Relaxed structures from a DFT study of interstitial B at the coincidence interface of B20 CoSi(001) with Ti-terminated TiN(111)

They can include metastable forms and reference structures, such as a clean host or a free molecule. Learned potentials proposed many of the starting structures, and made any amorphous part.

A slab (BCo72N45Si72Ti60, net moment 7.3 μB), relaxed in r2SCAN with the first 54 atoms held:
250
Lattice="8.7644 0 0 -4.3822 13.1466 0 0 0 34.04" pbc="T T F"
N 2.917 3.534 12.516
N 0.014 3.611 12.501
N -1.472 6.168 12.519
N 1.44 6.208 12.533
N 4.38 0.949 12.618
N 1.45 0.997 12.553
N 7.294 0.954 12.572
N 5.823 3.569 12.569
N 4.365 6.162 12.551
N -0.006 8.824 12.609
N 2.901 8.774 12.597
N 5.819 8.817 12.614
N -1.475 11.44 12.634
N 4.403 11.509 12.608
N 1.457 11.472 12.668
Ti 7.329 2.768 13.596
Ti 2.895 5.268 13.582
Ti 2.973 10.552 13.641
Ti 0.004 0.122 13.714
Ti 2.877 0.099 13.688
Ti -0.015 5.352 13.735
Ti -1.472 7.897 13.672
Ti 5.854 0.094 13.85
Ti 4.371 2.693 13.777
Ti 1.453 2.789 13.754
Ti 5.835 5.296 13.75
Ti 1.444 7.903 13.841
Ti 4.337 7.865 13.765
Ti -2.953 10.542 13.784
Ti -0.01 10.596 13.877
Si 2.731 1.835 15.731
Co -0.924 4.048 15.664
Co 3.558 4.154 15.66
Si 2.69 6.474 15.738
Si 6.923 1.785 15.807
Si -1.687 6.347 15.753
Co -0.784 8.612 15.798
Co 3.519 8.699 15.791
Co -0.718 12.825 15.825
Co 3.406 12.785 15.813
Si -1.666 10.73 15.935
Si 2.469 10.727 15.968
Si 1.313 4.169 16.13
Si -3.056 12.839 16.119
Si 5.69 4.057 16.34
Si 5.723 8.518 16.328
Co 0.435 1.923 16.429
Co 0.453 6.366 16.543
Co 4.849 6.366 16.525
Si 1.326 8.508 16.544
Co 4.838 10.729 16.612
Si 1.307 12.811 16.645
Co 4.795 1.92 16.656
Co 0.402 10.696 16.824
B 4.375 6.285 5.145
Ti -0.01 0.077 6.523
Ti 2.92 0.085 6.527
Ti 5.827 0.088 6.527
Ti 1.455 2.72 6.506
Ti 4.373 2.723 6.501
Ti 7.293 2.721 6.51
Ti -0.01 5.359 6.504
Ti 2.949 5.391 6.466
Ti 5.798 5.393 6.468
Ti 4.373 7.945 6.492
Ti -1.479 7.984 6.502
Ti 1.458 7.985 6.503
Ti -2.934 10.604 6.535
Ti -0.011 10.59 6.536
Ti 2.917 10.604 6.54
N -0.01 1.832 7.631
N 2.917 1.834 7.632
N 5.832 1.834 7.635
N -1.462 4.46 7.617
N 1.443 4.459 7.617
N 4.373 4.474 7.629
N -0.011 7.109 7.625
N 2.912 7.106 7.656
N 5.833 7.107 7.66
N -1.471 9.724 7.657
N 1.452 9.725 7.658
N 4.372 9.744 7.663
N -2.925 12.35 7.655
N -0.008 12.345 7.655
N 2.907 12.349 7.656
Ti -0.012 3.575 8.833
Ti 2.911 3.58 8.838
Ti 5.839 3.576 8.836
Ti -1.464 6.202 8.838
Ti 1.446 6.203 8.827
Ti 4.373 0.945 8.861
Ti 1.455 0.954 8.852
Ti 7.292 0.95 8.857
Ti 4.371 6.211 8.872
Ti -0.011 8.841 8.872
Ti -2.932 8.858 8.876
Ti 2.912 8.855 8.874
Ti -1.464 11.475 8.883
Ti 1.45 11.471 8.881
Ti 4.373 11.481 8.877
N -0.009 0.077 10.124
N 2.921 0.064 10.124
N 5.828 0.068 10.134
N 1.458 2.703 10.092
N 4.378 2.703 10.092
N 7.29 2.704 10.094
N -0.009 5.346 10.089
N 2.912 5.333 10.085
N 5.833 5.335 10.092
N -1.476 7.963 10.116
N 1.449 7.969 10.119
N 4.372 7.97 10.12
N -2.928 10.591 10.14
N -0.009 10.588 10.149
N 2.907 10.589 10.141
Ti 0.006 1.828 11.337
Ti 1.44 4.449 11.303
Ti 4.392 4.443 11.346
Ti -1.483 4.473 11.338
Ti 2.919 1.825 11.354
Ti 5.826 1.813 11.356
Ti -0.004 7.095 11.363
Ti 2.904 7.095 11.361
Ti 5.82 7.079 11.367
Ti -1.464 9.724 11.416
Ti 1.436 9.722 11.421
Ti 4.372 9.712 11.393
Ti -2.936 12.325 11.366
Ti 0.008 12.326 11.438
Ti 2.907 12.354 11.401
Co 2.559 0.958 17.848
Co -1.782 5.374 17.844
Co 2.593 5.376 17.804
Co 7.019 0.998 17.944
Si -0.875 3.224 17.88
Si 3.455 3.244 17.884
Si -0.892 7.61 17.942
Si 3.506 7.627 17.928
Co -1.811 9.732 17.966
Co 2.615 9.761 18.01
Si -0.923 12.005 18.041
Si 3.509 11.985 18.012
Si 0.465 1.039 18.705
Si 0.474 5.404 18.676
Si 4.842 5.405 18.677
Si 4.836 1.047 18.78
Co 1.345 3.16 18.759
Co 5.74 3.175 18.788
Co 1.358 7.539 18.812
Co 5.729 7.534 18.801
Si 4.842 9.792 18.774
Si 0.469 9.78 18.858
Co -3.041 11.93 18.859
Co 1.355 11.947 18.903
Co -0.842 4.101 20.045
Co 3.521 4.099 20.038
Si 2.643 1.868 20.125
Si 7.047 1.875 20.143
Si -1.723 6.219 20.118
Si 2.663 6.223 20.113
Co -0.863 8.45 20.109
Co 3.536 8.457 20.106
Co -0.87 12.882 20.125
Co 3.545 12.879 20.124
Si -1.733 10.612 20.186
Si 2.669 10.622 20.197
Si 1.29 4.048 20.925
Si 5.669 4.051 20.926
Co 0.422 1.917 21.005
Co 4.791 1.917 21.004
Co 0.418 6.274 20.99
Co 4.796 6.272 20.985
Si 1.294 8.408 20.974
Si 5.672 8.41 20.965
Co 0.41 10.666 21.047
Co 4.801 10.666 21.037
Si -3.1 12.819 20.985
Si 1.281 12.822 20.998
Co 2.602 0.998 22.291
Co 6.987 0.998 22.29
Si -0.902 3.233 22.323
Si 3.475 3.233 22.323
Co -1.778 5.36 22.272
Co 2.604 5.361 22.271
Si -0.902 7.592 22.341
Si 3.484 7.593 22.34
Co -1.782 9.737 22.307
Co 2.604 9.738 22.307
Si -0.91 11.993 22.36
Si 3.48 11.994 22.358
Si 0.468 5.412 23.137
Si 4.849 5.412 23.137
Si 0.464 1.042 23.152
Si 4.845 1.044 23.153
Co 1.337 3.181 23.198
Co 5.718 3.181 23.195
Co 1.336 7.551 23.21
Co 5.717 7.551 23.209
Si 0.468 9.793 23.169
Si 4.85 9.793 23.166
Co -3.048 11.945 23.223
Co 1.335 11.945 23.221
Co -0.844 4.105 24.475
Co 3.538 4.106 24.474
Si -1.734 6.238 24.547
Si 2.648 6.239 24.548
Co -0.844 8.48 24.488
Co 3.538 8.481 24.488
Co -0.844 12.875 24.491
Co 3.538 12.874 24.491
Si 2.646 1.867 24.553
Si 7.028 1.867 24.552
Si -1.735 10.624 24.563
Si 2.648 10.625 24.562
Co 0.399 1.89 25.377
Co 4.781 1.89 25.376
Si 1.28 4.041 25.362
Si 5.663 4.041 25.36
Co 0.4 6.266 25.373
Co 4.782 6.265 25.372
Si 1.283 8.418 25.371
Si 5.664 8.419 25.371
Co 0.399 10.649 25.385
Co 4.782 10.649 25.386
Si -3.103 12.807 25.375
Si 1.28 12.807 25.375
Co 2.641 0.958 26.657
Co 7.023 0.958 26.656
Co -1.741 5.335 26.65
Co 2.642 5.335 26.65
Co -1.74 9.716 26.661
Co 2.642 9.716 26.661
Si -0.869 3.192 26.917
Si 3.513 3.192 26.917
Si -0.868 7.568 26.918
Si 3.514 7.568 26.918
Si -0.871 11.956 26.923
Si 3.512 11.956 26.922
Si 0.498 0.959 27.541
Si 4.881 0.959 27.541
Co 1.319 3.132 27.491
Co 5.701 3.132 27.49
Si 0.5 5.338 27.535
Si 4.882 5.337 27.535
Co 1.32 7.509 27.494
Co 5.702 7.509 27.494
Si 0.5 9.717 27.545
Si 4.882 9.717 27.545
Co -3.065 11.895 27.498
Co 1.318 11.895 27.498

A slab (BCo72N45Si72Ti60, net moment 7.3 μB), relaxed in r2SCAN with the first 54 atoms held:
250
Lattice="8.7644 0 0 -4.3822 13.1466 0 0 0 34.04" pbc="T T F"
N 2.917 3.534 12.516
N 0.014 3.611 12.501
N -1.472 6.168 12.519
N 1.44 6.208 12.533
N 4.38 0.949 12.618
N 1.45 0.997 12.553
N 7.294 0.954 12.572
N 5.823 3.569 12.569
N 4.365 6.162 12.551
N -0.006 8.824 12.609
N 2.901 8.774 12.597
N 5.819 8.817 12.614
N -1.475 11.44 12.634
N 4.403 11.509 12.608
N 1.457 11.472 12.668
Ti 7.329 2.768 13.596
Ti 2.895 5.268 13.582
Ti 2.973 10.552 13.641
Ti 0.004 0.122 13.714
Ti 2.877 0.099 13.688
Ti -0.015 5.352 13.735
Ti -1.472 7.897 13.672
Ti 5.854 0.094 13.85
Ti 4.371 2.693 13.777
Ti 1.453 2.789 13.754
Ti 5.835 5.296 13.75
Ti 1.444 7.903 13.841
Ti 4.337 7.865 13.765
Ti -2.953 10.542 13.784
Ti -0.01 10.596 13.877
Si 2.731 1.835 15.731
Co -0.924 4.048 15.664
Co 3.558 4.154 15.66
Si 2.69 6.474 15.738
Si 6.923 1.785 15.807
Si -1.687 6.347 15.753
Co -0.784 8.612 15.798
Co 3.519 8.699 15.791
Co -0.718 12.825 15.825
Co 3.406 12.785 15.813
Si -1.666 10.73 15.935
Si 2.469 10.727 15.968
Si 1.313 4.169 16.13
Si -3.056 12.839 16.119
Si 5.69 4.057 16.34
Si 5.723 8.518 16.328
Co 0.435 1.923 16.429
Co 0.453 6.366 16.543
Co 4.849 6.366 16.525
Si 1.326 8.508 16.544
Co 4.838 10.729 16.612
Si 1.307 12.811 16.645
Co 4.795 1.92 16.656
Co 0.402 10.696 16.824
B -0.008 12.304 5.137
Ti -0.01 0.091 6.521
Ti 2.95 0.061 6.516
Ti 5.797 0.063 6.516
Ti 1.451 2.721 6.504
Ti 4.373 2.714 6.509
Ti 7.297 2.721 6.508
Ti -0.01 5.358 6.5
Ti 2.911 5.355 6.5
Ti 5.836 5.358 6.501
Ti -1.471 7.982 6.516
Ti 1.449 7.982 6.517
Ti 4.374 7.992 6.513
Ti -2.914 10.607 6.525
Ti -0.01 10.641 6.534
Ti 2.896 10.61 6.53
N -0.01 1.831 7.633
N 2.921 1.843 7.633
N 5.828 1.843 7.635
N -1.472 4.466 7.624
N 1.452 4.466 7.625
N 4.373 4.467 7.619
N -0.011 7.106 7.64
N 2.913 7.104 7.635
N 5.832 7.105 7.639
N 4.371 9.733 7.638
N -2.935 12.338 7.646
N 2.917 12.338 7.646
N -1.483 9.727 7.658
N 1.464 9.727 7.659
N -0.008 12.353 7.761
Ti 1.459 0.948 8.841
Ti 7.289 0.944 8.845
Ti -0.013 3.58 8.832
Ti 2.919 3.582 8.835
Ti 5.83 3.578 8.833
Ti -1.471 6.214 8.842
Ti 1.453 6.215 8.832
Ti 4.37 6.212 8.839
Ti 4.374 0.957 8.876
Ti -2.932 8.849 8.867
Ti 2.912 8.845 8.865
Ti -0.01 8.852 8.865
Ti -1.473 11.468 8.898
Ti 1.46 11.465 8.897
Ti 4.373 11.466 8.862
N -0.009 0.073 10.12
N 2.919 0.065 10.133
N 5.831 0.069 10.143
N 1.457 2.704 10.091
N 4.378 2.7 10.101
N 7.291 2.704 10.093
N -0.01 5.345 10.091
N 2.915 5.335 10.085
N 5.83 5.338 10.092
N -1.476 7.967 10.118
N 1.449 7.972 10.122
N 4.372 7.964 10.119
N -2.931 10.589 10.143
N 2.911 10.587 10.144
N -0.009 10.587 10.158
Ti 0.005 1.827 11.334
Ti 1.438 4.449 11.305
Ti 4.392 4.442 11.345
Ti -1.482 4.472 11.341
Ti 2.914 1.825 11.356
Ti 5.831 1.813 11.358
Ti -0.005 7.093 11.36
Ti 2.906 7.093 11.361
Ti 5.818 7.077 11.368
Ti -1.463 9.721 11.417
Ti 1.436 9.719 11.421
Ti 4.371 9.713 11.391
Ti -2.939 12.327 11.365
Ti 0.008 12.327 11.438
Ti 2.91 12.357 11.401
Co 2.559 0.958 17.848
Co -1.782 5.374 17.844
Co 2.593 5.376 17.804
Co 7.019 0.998 17.944
Si -0.875 3.223 17.88
Si 3.455 3.244 17.884
Si -0.892 7.61 17.942
Si 3.506 7.627 17.928
Co -1.811 9.732 17.966
Co 2.615 9.761 18.011
Si -0.923 12.005 18.041
Si 3.509 11.985 18.012
Si 0.465 1.039 18.705
Si 0.473 5.404 18.676
Si 4.842 5.405 18.677
Si 4.835 1.047 18.78
Co 1.345 3.159 18.759
Co 5.74 3.175 18.788
Co 1.358 7.539 18.812
Co 5.729 7.534 18.801
Si 4.842 9.792 18.774
Si 0.469 9.78 18.858
Co -3.042 11.93 18.859
Co 1.355 11.947 18.903
Co -0.843 4.101 20.045
Co 3.521 4.099 20.038
Si 2.643 1.868 20.125
Si 7.047 1.874 20.143
Si -1.723 6.219 20.118
Si 2.662 6.223 20.113
Co -0.863 8.45 20.108
Co 3.536 8.457 20.106
Co -0.87 12.882 20.125
Co 3.544 12.879 20.124
Si -1.733 10.612 20.186
Si 2.669 10.622 20.197
Si 1.289 4.048 20.925
Si 5.668 4.051 20.927
Co 0.422 1.917 21.005
Co 4.791 1.917 21.004
Co 0.418 6.274 20.99
Co 4.796 6.272 20.985
Si 1.294 8.407 20.974
Si 5.672 8.41 20.965
Co 0.409 10.665 21.047
Co 4.801 10.665 21.037
Si -3.101 12.819 20.985
Si 1.28 12.822 20.998
Co 2.601 0.998 22.291
Co 6.987 0.998 22.29
Si -0.902 3.233 22.323
Si 3.475 3.233 22.323
Co -1.778 5.36 22.272
Co 2.604 5.361 22.271
Si -0.902 7.592 22.341
Si 3.483 7.593 22.34
Co -1.782 9.736 22.307
Co 2.604 9.738 22.307
Si -0.91 11.993 22.36
Si 3.48 11.994 22.358
Si 0.467 5.412 23.137
Si 4.849 5.412 23.137
Si 0.463 1.042 23.152
Si 4.844 1.043 23.153
Co 1.336 3.181 23.198
Co 5.718 3.181 23.195
Co 1.335 7.551 23.21
Co 5.717 7.551 23.209
Si 0.467 9.793 23.169
Si 4.85 9.793 23.166
Co -3.048 11.945 23.223
Co 1.334 11.945 23.222
Co -0.844 4.105 24.475
Co 3.537 4.106 24.474
Si -1.735 6.238 24.547
Si 2.648 6.239 24.548
Co -0.844 8.48 24.488
Co 3.538 8.481 24.488
Co -0.845 12.874 24.491
Co 3.538 12.874 24.491
Si 2.645 1.867 24.553
Si 7.028 1.867 24.552
Si -1.736 10.624 24.563
Si 2.648 10.625 24.562
Co 0.399 1.89 25.377
Co 4.781 1.89 25.376
Si 1.28 4.041 25.362
Si 5.662 4.041 25.36
Co 0.399 6.265 25.373
Co 4.782 6.265 25.372
Si 1.282 8.418 25.371
Si 5.664 8.418 25.371
Co 0.399 10.649 25.385
Co 4.781 10.649 25.386
Si -3.103 12.807 25.375
Si 1.279 12.807 25.375
Co 2.64 0.957 26.657
Co 7.022 0.957 26.656
Co -1.741 5.334 26.65
Co 2.641 5.334 26.65
Co -1.741 9.716 26.661
Co 2.641 9.716 26.661
Si -0.869 3.192 26.917
Si 3.513 3.192 26.917
Si -0.869 7.568 26.918
Si 3.514 7.568 26.918
Si -0.871 11.956 26.923
Si 3.511 11.956 26.922
Si 0.498 0.959 27.541
Si 4.88 0.959 27.541
Co 1.319 3.132 27.491
Co 5.701 3.132 27.49
Si 0.499 5.337 27.535
Si 4.881 5.337 27.535
Co 1.32 7.509 27.494
Co 5.702 7.509 27.494
Si 0.5 9.717 27.545
Si 4.882 9.717 27.545
Co -3.065 11.895 27.498
Co 1.317 11.895 27.498

A slab (BCo72N45Si72Ti60, net moment 10.6 μB), relaxed in r2SCAN with the first 54 atoms held:
250
Lattice="8.7644 0 0 -4.3822 13.1466 0 0 0 34.04" pbc="T T F"
N 2.917 3.534 12.516
N 0.014 3.611 12.501
N -1.472 6.168 12.519
N 1.44 6.208 12.533
N 4.38 0.949 12.618
N 1.45 0.997 12.553
N 7.294 0.954 12.572
N 5.823 3.569 12.569
N 4.365 6.162 12.551
N -0.006 8.824 12.609
N 2.901 8.774 12.597
N 5.819 8.817 12.614
N -1.475 11.44 12.634
N 4.403 11.509 12.608
N 1.457 11.472 12.668
Ti 7.329 2.768 13.596
Ti 2.895 5.268 13.582
Ti 2.973 10.552 13.641
Ti 0.004 0.122 13.714
Ti 2.877 0.099 13.688
Ti -0.015 5.352 13.735
Ti -1.472 7.897 13.672
Ti 5.854 0.094 13.85
Ti 4.371 2.693 13.777
Ti 1.453 2.789 13.754
Ti 5.835 5.296 13.75
Ti 1.444 7.903 13.841
Ti 4.337 7.865 13.765
Ti -2.953 10.542 13.784
Ti -0.01 10.596 13.877
Si 2.731 1.835 15.731
Co -0.924 4.048 15.664
Co 3.558 4.154 15.66
Si 2.69 6.474 15.738
Si 6.923 1.785 15.807
Si -1.687 6.347 15.753
Co -0.784 8.612 15.798
Co 3.519 8.699 15.791
Co -0.718 12.825 15.825
Co 3.406 12.785 15.813
Si -1.666 10.73 15.935
Si 2.469 10.727 15.968
Si 1.313 4.169 16.13
Si -3.056 12.839 16.119
Si 5.69 4.057 16.34
Si 5.723 8.518 16.328
Co 0.435 1.923 16.429
Co 0.453 6.366 16.543
Co 4.849 6.366 16.525
Si 1.326 8.508 16.544
Co 4.838 10.729 16.612
Si 1.307 12.811 16.645
Co 4.795 1.92 16.656
Co 0.402 10.696 16.824
Ti -0.01 0.081 6.525
Ti 2.912 0.08 6.527
Ti 5.834 0.082 6.527
Ti 1.45 2.716 6.506
Ti 4.372 2.715 6.508
Ti 7.296 2.717 6.51
Ti -0.011 5.357 6.502
Ti 2.91 5.357 6.504
Ti 5.834 5.36 6.505
Ti -1.472 7.991 6.52
Ti 1.448 7.992 6.52
Ti 4.373 7.991 6.521
Ti -2.932 10.608 6.531
Ti -0.011 10.607 6.534
Ti 2.912 10.61 6.536
N -0.011 1.831 7.635
N 2.915 1.831 7.636
N 5.833 1.831 7.638
N -1.473 4.468 7.623
N 1.452 4.468 7.624
N 4.372 4.469 7.624
N -0.012 7.105 7.639
N 2.912 7.104 7.637
N 5.832 7.106 7.642
N -1.471 9.73 7.661
N 1.45 9.73 7.662
N 4.37 9.729 7.66
N 2.91 12.35 7.658
N -2.929 12.35 7.658
N -0.009 12.35 7.66
Ti -0.013 3.582 8.833
Ti 2.917 3.58 8.838
Ti 5.831 3.575 8.835
Ti -1.472 6.214 8.845
Ti 1.452 6.214 8.834
Ti 4.37 6.211 8.841
Ti 4.372 0.946 8.862
Ti 7.293 0.949 8.858
Ti 1.453 0.953 8.853
Ti -2.931 8.847 8.875
Ti -0.011 8.845 8.874
Ti 2.909 8.843 8.872
Ti -1.465 11.472 8.884
Ti 1.45 11.469 8.883
Ti 4.372 11.471 8.874
N -0.009 0.074 10.124
N 2.92 0.064 10.126
N 5.828 0.068 10.136
N 1.456 2.704 10.092
N 4.378 2.697 10.097
N 7.29 2.704 10.094
N -0.01 5.345 10.091
N 2.914 5.334 10.084
N 5.83 5.337 10.091
N -1.475 7.966 10.121
N 1.447 7.971 10.124
N 4.372 7.966 10.119
N -2.929 10.59 10.139
N 2.908 10.589 10.141
N -0.009 10.589 10.151
Ti 0.006 1.829 11.339
Ti 1.438 4.448 11.306
Ti 4.392 4.443 11.346
Ti -1.482 4.471 11.341
Ti 2.917 1.825 11.356
Ti 5.827 1.812 11.358
Ti -0.004 7.092 11.363
Ti 2.906 7.094 11.361
Ti 5.818 7.078 11.369
Ti -1.464 9.723 11.417
Ti 1.436 9.722 11.421
Ti 4.371 9.714 11.395
Ti -2.937 12.325 11.366
Ti 0.008 12.326 11.438
Ti 2.908 12.355 11.401
Co 2.56 0.959 17.847
Co -1.782 5.375 17.845
Co 2.594 5.377 17.806
Co 7.019 0.999 17.943
Si -0.875 3.225 17.88
Si 3.455 3.246 17.884
Si -0.892 7.609 17.944
Si 3.506 7.626 17.929
Co -1.81 9.73 17.966
Co 2.616 9.759 18.011
Si -0.923 12.005 18.039
Si 3.509 11.985 18.01
Si 0.466 1.041 18.702
Si 0.474 5.405 18.678
Si 4.842 5.407 18.679
Si 4.835 1.049 18.778
Co 1.345 3.163 18.76
Co 5.739 3.178 18.788
Co 1.357 7.538 18.815
Co 5.729 7.532 18.804
Si 4.842 9.79 18.773
Si 0.468 9.777 18.857
Co -3.041 11.93 18.856
Co 1.355 11.946 18.901
Co -0.843 4.104 20.047
Co 3.521 4.104 20.04
Si 2.644 1.871 20.122
Si 7.047 1.879 20.139
Si -1.724 6.219 20.126
Si 2.662 6.223 20.12
Co -0.864 8.447 20.113
Co 3.535 8.455 20.11
Co -0.871 12.883 20.12
Co 3.544 12.881 20.118
Si -1.734 10.609 20.183
Si 2.668 10.621 20.194
Si 1.291 4.053 20.928
Si 5.669 4.055 20.931
Co 0.422 1.922 20.998
Co 4.79 1.922 20.999
Co 0.418 6.274 20.997
Co 4.798 6.27 20.997
Si 1.291 8.405 20.979
Si 5.671 8.406 20.97
Co 0.407 10.662 21.043
Co 4.802 10.663 21.032
Si -3.1 12.822 20.977
Si 1.279 12.825 20.99
Co 2.604 1.001 22.284
Co 6.988 1.003 22.28
Si -0.901 3.236 22.322
Si 3.479 3.238 22.326
Co -1.78 5.36 22.288
Co 2.608 5.364 22.283
Si 3.478 7.589 22.341
Co -1.78 9.732 22.306
Co 2.604 9.739 22.302
Si -0.913 11.993 22.35
Si 3.48 11.999 22.342
Si -0.905 7.586 22.351
Si 0.467 1.045 23.137
Si 4.844 1.042 23.142
Si 0.469 5.415 23.148
Co 1.34 3.185 23.198
Co 5.716 3.183 23.198
Si 4.848 5.415 23.166
Co 5.714 7.541 23.228
Co 1.335 7.551 23.226
Si 0.463 9.79 23.167
Si 4.856 9.796 23.157
Co -3.047 11.944 23.211
Co 1.326 11.949 23.203
Si 2.652 1.864 24.544
Si 7.036 1.868 24.537
Co -0.839 4.102 24.477
Co 3.545 4.101 24.494
Co -0.845 8.471 24.5
Co 3.532 8.505 24.476
Si 2.654 10.656 24.518
Co -0.843 12.868 24.481
Co 3.545 12.876 24.472
Si -1.732 6.233 24.573
Si 2.646 6.226 24.574
Si -1.737 10.62 24.564
Co 0.409 1.887 25.358
Co 4.787 1.881 25.364
Si 1.284 4.035 25.363
Si 5.672 4.029 25.366
Co 0.415 6.264 25.397
Si 1.263 8.42 25.387
Si 5.693 8.413 25.362
Co 0.386 10.652 25.389
Co 4.798 10.664 25.376
Si -3.1 12.812 25.357
Si 1.281 12.798 25.358
Co 4.767 6.252 25.465
Co 2.642 0.945 26.643
Co 7.024 0.948 26.627
Co 2.587 9.845 26.621
Co -1.718 5.318 26.668
Co 2.665 5.287 26.738
Si 3.541 7.934 26.701
Co -1.748 9.683 26.687
Si 3.54 3.118 26.95
Si -0.84 3.16 26.912
Si -0.867 11.954 26.924
Si 3.526 11.996 26.922
Si -0.848 7.539 27.003
Si 4.875 0.926 27.53
Si 0.494 0.97 27.531
Co 5.747 3.035 27.487
Co 1.332 3.114 27.492
Si 0.478 5.31 27.549
Co 1.438 7.47 27.532
Co -3.049 11.938 27.495
Co 1.313 11.906 27.498
Co 5.606 7.524 27.564
Si 0.486 9.727 27.558
Si 4.884 9.835 27.586
Si 5.05 5.122 27.708
B 3.726 6.482 27.924
